Relaxed point defects in ErNi2Al3 (P6/mmm)

Each is one defect in a periodic cell, named by the atoms that it adds and removes. Nearby atoms may have rearranged, and its site needn't be the most stable one. Unless it was free, the lattice is the bulk crystal's, which may come from another functional.

One interstitial S atom (Al36Er12Ni24S), relaxed in r2SCAN with the lattice free:
73
Lattice="4.4647 7.7332 0 4.4647 -7.7332 0 0 0 -16.2585" pbc="T T T"
Er 4.467 -2.614 -14.726
Er 4.467 2.542 -14.361
Al 2.656 -0.032 -14.284
Al 6.278 -0.032 -14.284
Al 1.332 2.26 -14.284
Al 7.601 2.26 -14.284
Al 3.143 5.397 -14.284
Al 5.79 5.397 -14.284
Ni 4.467 -4.899 -12.234
S 4.467 -2.614 -12.234
Ni 2.488 -1.471 -12.234
Ni 6.446 -1.471 -12.234
Al 4.467 0.156 -12.234
Ni 2.389 1.342 -12.234
Ni 6.544 1.342 -12.234
Al 2.401 3.735 -12.234
Al 6.533 3.735 -12.234
Ni 4.467 4.941 -12.234
Er 4.467 7.697 -12.234
Al 2.656 -0.032 -10.184
Al 6.278 -0.032 -10.184
Al 1.332 2.26 -10.184
Al 7.601 2.26 -10.184
Al 3.143 5.397 -10.184
Al 5.79 5.397 -10.184
Er 4.467 2.542 -10.107
Er 4.467 -2.614 -9.743
Ni 2.413 1.356 -8.152
Ni 6.521 1.356 -8.152
Ni 4.467 4.914 -8.152
Er 4.467 7.697 -8.192
Ni 4.467 -4.991 -8.137
Ni 2.408 -1.425 -8.137
Ni 6.525 -1.425 -8.137
Al 4.467 0.01 -8.113
Al 2.274 3.807 -8.113
Al 6.659 3.807 -8.113
Er 4.467 -2.614 -6.094
Al 2.652 -0.032 -6.121
Al 6.281 -0.032 -6.121
Al 1.33 2.257 -6.121
Al 7.603 2.257 -6.121
Er 4.467 2.542 -6.09
Al 3.145 5.4 -6.121
Al 5.788 5.4 -6.121
Ni 4.467 -4.976 -4.105
Ni 2.421 -1.432 -4.105
Ni 6.513 -1.432 -4.105
Al 4.467 -0.032 -4.105
Ni 2.418 1.359 -4.105
Ni 6.515 1.359 -4.105
Al 2.238 3.829 -4.105
Al 6.696 3.829 -4.105
Ni 4.467 4.907 -4.105
Er 4.467 7.697 -4.105
Er 4.467 -2.614 -2.116
Al 2.652 -0.032 -2.089
Al 6.281 -0.032 -2.089
Al 1.33 2.257 -2.089
Al 7.603 2.257 -2.089
Er 4.467 2.542 -2.119
Al 3.145 5.4 -2.088
Al 5.788 5.4 -2.089
Ni 4.467 -4.991 -0.072
Ni 2.408 -1.425 -0.072
Ni 6.525 -1.425 -0.072
Al 4.467 0.01 -0.097
Ni 2.413 1.356 -0.058
Ni 6.521 1.356 -0.058
Al 2.274 3.807 -0.097
Al 6.659 3.807 -0.097
Ni 4.467 4.914 -0.058
Er 4.467 7.697 -0.017
